Relaxed surfaces of Sr3Al10Si2 (C2/m)

Miller indices refer to the conventional cell with roughly a = 10.8 Å, b = 6.3 Å, c = 10.9 Å, beta = 119.7°. A slab's termination, or an adsorbate's site, needn't be the most stable one. Unless it was free, the lattice is the bulk crystal's, which may come from another functional.

A (22-1) slab (40 Al, 8 Si and 12 Sr atoms), relaxed in r2SCAN:
60
Lattice="6.2658 0 0 -0.0525 18.9212 0 0 0 24.9006" pbc="T T F"
Al 2.955 6.325 7.663
Al 3.103 18.917 7.733
Si 3.087 12.579 7.868
Sr 1.867 3.175 8.25
Sr 1.838 9.458 8.242
Sr 1.838 15.727 8.193
Al 4.912 17.073 8.311
Al 4.965 1.855 8.382
Al 4.897 4.639 8.422
Al 4.92 14.243 8.398
Al 4.883 7.984 8.46
Al 4.933 10.94 8.463
Al 0.59 18.906 8.677
Si 0.603 6.302 8.801
Al 0.729 12.597 8.799
Al 4.29 15.751 10.544
Si 4.406 3.204 10.567
Al 4.357 9.459 10.621
Al 0.11 1.53 10.921
Sr 3.233 0.007 11.039
Al 0.097 4.848 10.993
Al 0.073 7.739 11.003
Al 0.069 17.396 10.968
Sr 3.184 6.328 11.102
Al 0.082 11.189 11.105
Sr 3.219 12.6 11.119
Al 0.069 14.09 11.056
Si 1.99 15.734 11.635
Al 2.092 3.188 11.651
Al 1.991 9.442 11.724
Al 5.956 0.041 13.176
Al 5.855 6.295 13.25
Si 5.904 12.669 13.266
Sr 4.764 3.155 13.798
Al 1.56 14.314 13.845
Sr 4.675 15.804 13.782
Al 1.547 17.215 13.795
Al 1.609 1.744 13.898
Al 1.585 4.635 13.908
Sr 4.714 9.476 13.862
Al 1.56 11.008 13.932
Al 1.571 7.952 13.979
Al 3.59 0.023 14.279
Si 3.541 6.278 14.334
Al 3.605 12.653 14.356
Si 1.079 3.181 16.1
Al 0.9 15.807 16.101
Al 1.039 9.498 16.224
Al 3.064 1.499 16.441
Al 2.961 17.464 16.438
Al 3.051 4.843 16.479
Al 2.982 7.627 16.519
Al 2.974 14.161 16.503
Al 2.983 11.331 16.59
Sr 6.109 0.025 16.659
Sr 6.08 6.308 16.651
Sr 6.056 12.677 16.707
Si 4.808 15.825 17.033
Al 4.992 3.158 17.237
Al 4.791 9.487 17.168

A (10-2) slab with Al4Si2Sr3 beyond the crystal's formula (44 Al, 10 Si and 15 Sr atoms), relaxed in r2SCAN:
69
Lattice="6.322 0 0 0 18.8124 0 0 0 27.6557" pbc="T T F"
Al 0 3.179 7.709
Si 0 9.543 8.084
Sr 3.161 4.441 8.268
Al 1.692 7.657 8.433
Al 4.63 7.657 8.433
Al 1.684 1.322 8.488
Al 4.638 1.322 8.488
Sr 3.161 10.697 8.452
Sr 3.161 17.089 8.457
Al 0 5.618 8.694
Si 0 18.197 9.008
Al 0 11.789 9.104
Si 3.161 14.566 10.304
Al 3.161 1.973 10.593
Al 3.161 8.197 10.607
Al 1.497 6.171 11.005
Al 4.825 6.171 11.005
Al 1.717 12.567 10.988
Al 4.605 12.567 10.988
Sr 0 15.483 10.956
Sr 0 3.047 11.119
Al 1.513 18.737 11.092
Al 4.809 18.737 11.092
Sr 0 9.294 11.291
Si 3.161 4.263 11.696
Al 3.161 16.663 11.693
Al 3.161 10.468 11.864
Si 0 0.439 13.137
Al 0 12.915 13.099
Al 0 6.592 13.239
Al 1.508 17.21 13.735
Al 4.814 17.21 13.735
Sr 3.161 1.489 13.799
Al 1.683 4.622 13.828
Al 4.639 4.622 13.828
Sr 3.161 14.029 13.828
Sr 3.161 7.756 13.857
Al 1.508 10.847 13.921
Al 4.814 10.847 13.921
Al 0 2.652 14.417
Si 0 8.805 14.518
Al 0 15.142 14.556
Al 3.161 17.589 15.792
Si 3.161 4.982 15.96
Al 3.161 11.394 15.963
Sr 0 18.763 16.364
Sr 0 6.197 16.537
Al 1.513 9.32 16.564
Al 4.809 9.32 16.564
Al 1.497 3.074 16.65
Al 4.825 3.074 16.65
Sr 0 12.574 16.7
Al 1.717 15.49 16.667
Al 4.605 15.49 16.667
Al 3.161 1.047 17.048
Al 3.161 7.272 17.063
Si 3.161 13.491 17.352
Si 0 9.86 18.647
Al 0 16.268 18.552
Al 0 3.627 18.961
Al 1.692 1.587 19.222
Al 4.63 1.587 19.222
Al 1.684 7.923 19.167
Al 4.638 7.923 19.167
Sr 3.161 10.968 19.199
Sr 3.161 17.36 19.204
Sr 3.161 4.804 19.387
Si 0 18.514 19.572
Al 0 6.066 19.946

A (10-2) slab with Sr4 beyond the crystal's formula (40 Al, 8 Si and 16 Sr atoms), relaxed in r2SCAN:
64
Lattice="6.322 0 0 0 18.8124 0 0 0 29.0033" pbc="T T F"
Sr 0 0.242 8.043
Sr 0 6.708 8.045
Al 0 3.356 9.47
Al 0 16.006 9.577
Si 0 9.541 9.768
Sr 3.161 10.745 10.335
Al 1.763 14.007 10.322
Al 4.559 14.007 10.322
Sr 3.161 4.595 10.447
Sr 3.161 17.062 10.352
Al 1.694 1.429 10.504
Al 4.628 1.429 10.504
Al 1.624 7.727 10.619
Al 4.698 7.727 10.619
Al 0 11.961 10.695
Al 0 5.596 11.014
Si 0 18.247 11.063
Si 3.161 14.489 12.492
Al 3.161 1.976 12.62
Al 3.161 8.254 12.687
Al 1.537 12.523 12.932
Al 4.785 12.523 12.932
Sr 0 15.592 13.028
Sr 0 3.072 13.132
Al 1.522 18.749 13.119
Al 4.8 18.749 13.119
Al 1.552 6.195 13.174
Al 4.77 6.195 13.174
Sr 0 9.448 13.212
Al 3.161 16.714 13.707
Si 3.161 4.212 13.823
Al 3.161 10.566 13.843
Si 0 0.356 15.18
Al 0 12.814 15.16
Al 0 6.666 15.296
Sr 3.161 13.933 15.791
Al 1.609 17.186 15.829
Al 4.713 17.186 15.829
Sr 3.161 1.496 15.871
Al 1.639 4.632 15.884
Al 4.683 4.632 15.884
Sr 3.161 7.789 15.975
Al 1.624 10.858 16.071
Al 4.698 10.858 16.071
Al 0 15.127 16.317
Al 0 2.593 16.383
Si 0 8.891 16.511
Si 3.161 5.134 17.94
Al 3.161 17.785 17.99
Al 3.161 11.42 18.308
Al 1.537 15.654 18.384
Al 4.785 15.654 18.384
Al 1.467 3.14 18.499
Al 4.855 3.14 18.499
Sr 0 18.786 18.556
Sr 0 6.319 18.652
Al 1.398 9.374 18.681
Al 4.924 9.374 18.681
Sr 0 12.636 18.668
Si 3.161 13.84 19.235
Al 3.161 7.375 19.426
Al 3.161 1.213 19.533
Sr 3.161 4.326 20.96
Sr 3.161 16.673 20.959

A (10-2) slab with Al4Si2Sr3 beyond the crystal's formula (44 Al, 10 Si and 15 Sr atoms), relaxed in r2SCAN:
69
Lattice="6.322 0 0 0 18.8124 0 0 0 27.6557" pbc="T T F"
Si 0 0.258 7.937
Al 0 6.431 7.956
Sr 3.161 1.301 8.33
Al 1.81 4.538 8.409
Al 4.512 4.538 8.409
Sr 3.161 7.733 8.456
Sr 3.161 14.159 8.462
Al 1.482 17.161 8.567
Al 4.84 17.161 8.567
Al 0 14.995 8.83
Al 0 2.6 8.866
Si 0 8.606 9.112
Al 3.161 11.373 10.278
Si 3.161 5.144 10.54
Al 3.161 17.599 10.609
Sr 0 12.4 10.913
Al 1.618 3.123 11.045
Al 4.704 3.123 11.045
Al 1.528 9.371 10.982
Al 4.794 9.371 10.982
Al 1.486 15.585 11.143
Al 4.835 15.585 11.143
Sr 0 6.122 11.199
Sr 0 18.785 11.248
Al 3.161 7.357 11.734
Si 3.161 13.589 11.682
Al 3.161 1.082 11.787
Al 0 3.554 13.15
Si 0 9.84 13.076
Al 0 16.083 13.353
Sr 3.161 10.93 13.684
Sr 3.161 4.676 13.828
Al 1.535 7.85 13.769
Al 4.787 7.85 13.769
Al 1.697 14.082 13.828
Al 4.625 14.082 13.828
Al 1.535 1.502 13.886
Al 4.787 1.502 13.886
Sr 3.161 17.235 13.972
Al 0 12.082 14.303
Al 0 5.798 14.506
Si 0 18.325 14.579
Al 3.161 1.996 15.922
Al 3.161 8.27 15.869
Si 3.161 14.576 15.974
Sr 0 9.38 16.407
Sr 0 3.23 16.457
Al 1.486 12.58 16.512
Al 4.835 12.58 16.512
Al 1.618 6.229 16.611
Al 4.704 6.229 16.611
Sr 0 15.765 16.742
Al 1.528 18.794 16.674
Al 4.794 18.794 16.674
Al 3.161 10.566 17.047
Si 3.161 4.208 17.116
Al 3.161 16.792 17.378
Si 0 0.746 18.544
Al 0 6.753 18.79
Al 0 13.17 18.826
Al 1.482 11.004 19.089
Al 4.84 11.004 19.089
Sr 3.161 1.62 19.2
Al 1.81 4.815 19.247
Al 4.512 4.815 19.247
Sr 3.161 14.006 19.194
Sr 3.161 8.052 19.325
Al 0 2.921 19.699
Si 0 9.094 19.718
